Relaxed point defects in ScZr6N8 (Fm-3m)

Each is one defect in a periodic cell, named by the atoms that it adds and removes. Nearby atoms may have rearranged, and its site needn't be the most stable one. Unless it was free, the lattice is the bulk crystal's, which may come from another functional.

Tc in place of one Sc atom (N48Sc5TcZr36, net moment 2.5 μB), relaxed in r2SCAN:
90
Lattice="9.078 -4.539 4.539 18.156 0 0 13.617 -4.539 18.156" pbc="T T T"
Tc 0 0 0
N 2.151 -0.001 0.001
N 6.889 0 0
Sc 9.078 0 0
N 11.267 0 0
Zr 4.539 -2.27 2.27
N 6.816 -2.275 2.275
Zr 9.078 -2.262 2.262
N 11.339 -2.274 2.274
Zr 13.617 -2.27 2.27
N 15.895 -2.265 2.265
Zr 18.156 -2.277 2.277
N 20.418 -2.264 2.264
N 25.083 -4.538 4.538
N 9.078 -2.391 4.539
N 18.156 -2.354 4.532
Zr 6.799 -2.264 4.54
Zr 11.356 -2.264 4.538
Zr 15.879 -2.273 4.538
Zr 20.433 -2.273 4.54
N 13.609 -2.186 4.542
N 22.703 -2.187 4.54
N 18.156 -4.546 6.724
N 27.234 -4.539 6.687
Zr 11.357 -4.538 6.814
Zr 15.879 -4.538 6.805
Zr 20.433 -4.54 6.805
Zr 24.956 -4.54 6.814
N 6.815 -2.273 6.804
Zr 9.078 -2.264 6.814
N 11.341 -2.274 6.805
Zr 13.617 -2.266 6.812
N 15.889 -2.269 6.81
Zr 18.156 -2.272 6.806
N 20.423 -2.268 6.809
Zr 22.695 -2.266 6.812
N 13.609 -4.538 6.891
N 22.703 -4.536 6.892
N 11.432 -4.54 9.071
Sc 13.617 -4.537 9.08
N 15.802 -4.546 9.077
N 20.509 -4.547 9.076
Sc 22.695 -4.538 9.079
N 24.881 -4.541 9.07
N 13.619 -2.353 9.079
N 22.693 -2.352 9.088
Zr 6.809 -2.27 9.078
Zr 15.887 -2.27 9.078
Zr 20.422 -2.274 9.077
Zr 11.348 -4.539 11.348
N 13.616 -4.538 11.264
Zr 20.426 -4.539 11.348
N 22.697 -4.529 11.265
Zr 24.968 -4.54 11.343
Zr 15.883 -4.538 11.352
N 18.154 -4.549 11.43
N 27.236 -4.54 11.431
Zr 20.429 -6.804 13.618
N 18.158 -6.726 13.607
N 27.233 -6.725 13.616
N 15.97 -4.537 13.625
Sc 18.156 -4.54 13.616
N 20.342 -4.531 13.619
N 25.049 -4.532 13.618
Sc 27.234 -4.541 13.615
N 29.419 -4.538 13.624
N 18.148 -4.542 15.803
N 27.242 -4.54 15.804
Zr 18.156 -6.812 15.883
N 20.428 -6.81 15.886
Zr 22.695 -6.806 15.889
N 24.962 -6.809 15.885
Zr 27.234 -6.812 15.883
N 29.51 -6.804 15.89
Zr 31.773 -6.814 15.881
N 34.036 -6.805 15.891
Zr 15.895 -4.538 15.881
Zr 20.418 -4.538 15.89
Zr 24.972 -4.54 15.89
Zr 29.494 -4.54 15.881
N 13.617 -4.539 16.008
N 22.695 -4.532 15.971
N 18.148 -6.891 18.155
N 27.242 -6.892 18.153
Zr 20.418 -6.805 18.155
Zr 24.972 -6.805 18.157
Zr 29.495 -6.814 18.157
Zr 34.052 -6.814 18.155
N 22.695 -6.724 18.163
N 31.773 -6.687 18.156

Tc in place of one Zr atom (N48Sc6TcZr35, net moment 1 μB), relaxed in r2SCAN:
90
Lattice="9.078 -4.539 4.539 18.156 0 0 13.617 -4.539 18.156" pbc="T T T"
Zr 4.539 -2.264 2.275
N 6.813 -2.266 2.288
N 11.349 -2.272 2.282
Zr 13.617 -2.264 2.275
N 15.885 -2.257 2.267
N 20.421 -2.251 2.273
Sc 9.078 -4.529 4.549
N 11.245 -4.526 4.549
N 18.153 -2.358 4.538
N 9.079 -2.343 4.53
Zr 15.9 -2.27 4.534
Zr 20.418 -2.271 4.532
N 13.606 -2.18 4.542
N 22.706 -2.181 4.547
N 25.067 -4.529 4.552
Zr 6.86 -2.258 4.566
Zr 11.29 -2.257 4.57
N 18.159 -4.54 6.72
N 27.233 -4.548 6.735
Zr 11.296 -4.512 6.82
Zr 15.894 -4.546 6.807
Zr 20.412 -4.544 6.808
Zr 25.022 -4.508 6.821
N 6.803 -2.269 6.808
Tc 9.078 -2.27 6.809
N 11.353 -2.27 6.809
Zr 13.636 -2.269 6.808
N 15.867 -2.269 6.808
Zr 18.156 -2.27 6.809
N 20.445 -2.27 6.809
Zr 22.676 -2.27 6.809
N 13.606 -4.531 6.897
N 22.706 -4.536 6.898
Zr 6.866 -2.282 9.047
N 11.42 -4.538 9.077
Sc 13.617 -4.539 9.078
N 15.814 -4.54 9.079
N 20.496 -4.54 9.079
Sc 22.695 -4.539 9.078
N 24.894 -4.538 9.077
N 13.606 -2.358 9.07
N 22.706 -2.359 9.075
Zr 11.296 -2.281 9.051
Zr 15.938 -4.566 11.336
Zr 20.368 -4.57 11.335
Zr 11.34 -4.532 11.349
N 13.628 -4.547 11.259
N 22.684 -4.542 11.258
Zr 24.978 -4.534 11.348
N 18.157 -4.53 11.421
N 27.231 -4.538 11.436
Zr 24.972 -6.807 13.624
Zr 29.49 -6.808 13.622
N 18.155 -6.735 13.626
N 27.237 -6.72 13.618
N 15.989 -4.552 13.607
Sc 18.156 -4.549 13.607
N 20.323 -4.549 13.604
N 25.05 -4.536 13.617
Sc 27.234 -4.537 13.619
N 29.418 -4.539 13.62
N 18.154 -4.532 15.803
N 27.237 -4.548 15.807
Zr 18.16 -6.805 15.914
N 20.421 -6.812 15.868
Zr 22.695 -6.814 15.881
N 24.969 -6.827 15.883
Zr 27.23 -6.781 15.89
N 29.505 -6.821 15.889
Zr 31.773 -6.814 15.881
N 34.041 -6.806 15.874
Zr 20.423 -4.553 15.885
Zr 15.887 -4.539 15.887
Zr 24.965 -4.539 15.887
Zr 29.506 -4.525 15.888
N 13.619 -4.546 15.97
N 22.692 -4.53 15.966
N 18.153 -6.888 18.147
Zr 24.967 -6.81 18.142
N 31.771 -6.725 18.149
N 27.236 -6.892 18.164
Zr 20.426 -6.809 18.156
Zr 29.504 -6.809 18.156
Zr 34.041 -6.807 18.17
N 22.698 -6.729 18.165
N 20.511 -4.539 18.153
Sc 22.695 -4.541 18.154
N 24.879 -4.542 18.156
Zr 22.691 -6.812 20.398
Zr 31.777 -6.836 20.422

Tc in place of one N atom (N47Sc6TcZr36), relaxed in r2SCAN:
90
Lattice="9.078 -4.539 4.539 18.156 0 0 13.617 -4.539 18.156" pbc="T T T"
Sc 9.04 0 0
N 11.215 0 0
N 15.98 -0.001 0.001
Sc 18.073 0 0
N 6.775 -2.267 2.267
Zr 9.062 -2.272 2.272
N 11.325 -2.269 2.269
Zr 13.58 -2.261 2.261
N 15.853 -2.272 2.272
Zr 18.138 -2.268 2.268
N 20.405 -2.269 2.269
Zr 22.658 -2.277 2.277
Tc 13.352 -4.538 4.538
N 15.837 -4.537 4.537
N 9.084 -2.374 4.54
N 18.122 -2.36 4.541
Zr 6.785 -2.265 4.538
N 13.576 -2.26 4.539
Zr 20.4 -2.293 4.545
Zr 15.908 -2.241 4.54
N 22.679 -2.186 4.532
Zr 11.282 -2.148 4.545
N 18.122 -4.538 6.718
N 27.242 -4.536 6.704
N 13.579 -4.538 6.819
Zr 15.911 -4.539 6.839
Zr 20.398 -4.529 6.784
Zr 24.938 -4.538 6.811
N 6.784 -2.267 6.801
Zr 9.06 -2.264 6.82
N 11.322 -2.266 6.811
Zr 13.581 -2.26 6.818
N 15.862 -2.28 6.808
Zr 18.14 -2.258 6.814
N 20.413 -2.262 6.817
Zr 22.677 -2.276 6.803
Zr 11.286 -4.538 6.929
N 22.674 -4.547 6.89
Sc 22.672 -4.56 9.076
N 24.857 -4.561 9.062
N 11.415 -4.543 9.071
Sc 13.605 -4.539 9.06
N 15.786 -4.538 9.072
N 20.487 -4.543 9.077
N 13.603 -2.355 9.069
N 22.672 -2.382 9.076
Zr 24.948 -2.306 9.067
N 13.6 -4.541 11.238
Zr 15.869 -4.542 11.347
N 22.673 -4.548 11.26
Zr 24.948 -4.548 11.325
Zr 29.487 -4.539 11.336
Zr 20.409 -4.528 11.384
N 27.22 -4.53 11.433
N 18.133 -4.537 11.46
Zr 20.409 -6.786 13.626
Zr 24.948 -6.797 13.617
Zr 29.486 -6.808 13.62
N 18.134 -6.721 13.626
N 27.217 -6.699 13.619
N 15.948 -4.538 13.621
Sc 18.133 -4.537 13.638
N 20.318 -4.523 13.639
N 25.032 -4.532 13.621
Sc 27.222 -4.521 13.617
N 29.403 -4.533 13.616
Zr 15.821 -4.545 15.765
N 27.218 -4.532 15.803
Zr 18.12 -6.818 15.877
N 20.401 -6.808 15.897
Zr 22.679 -6.814 15.875
N 24.952 -6.817 15.879
Zr 27.216 -6.803 15.893
N 29.479 -6.801 15.884
Zr 31.755 -6.82 15.881
N 34.017 -6.811 15.883
N 18.115 -4.539 15.877
Zr 20.447 -4.54 15.858
Zr 24.939 -4.545 15.91
Zr 29.48 -4.538 15.882
N 13.623 -4.54 15.991
N 22.661 -4.541 15.977
Zr 24.937 -6.784 18.146
N 27.213 -6.89 18.164
Zr 33.981 -6.929 18.155
N 18.118 -6.819 18.156
Zr 20.45 -6.839 18.156
Zr 29.477 -6.811 18.155
N 22.661 -6.718 18.155
N 31.781 -6.704 18.153
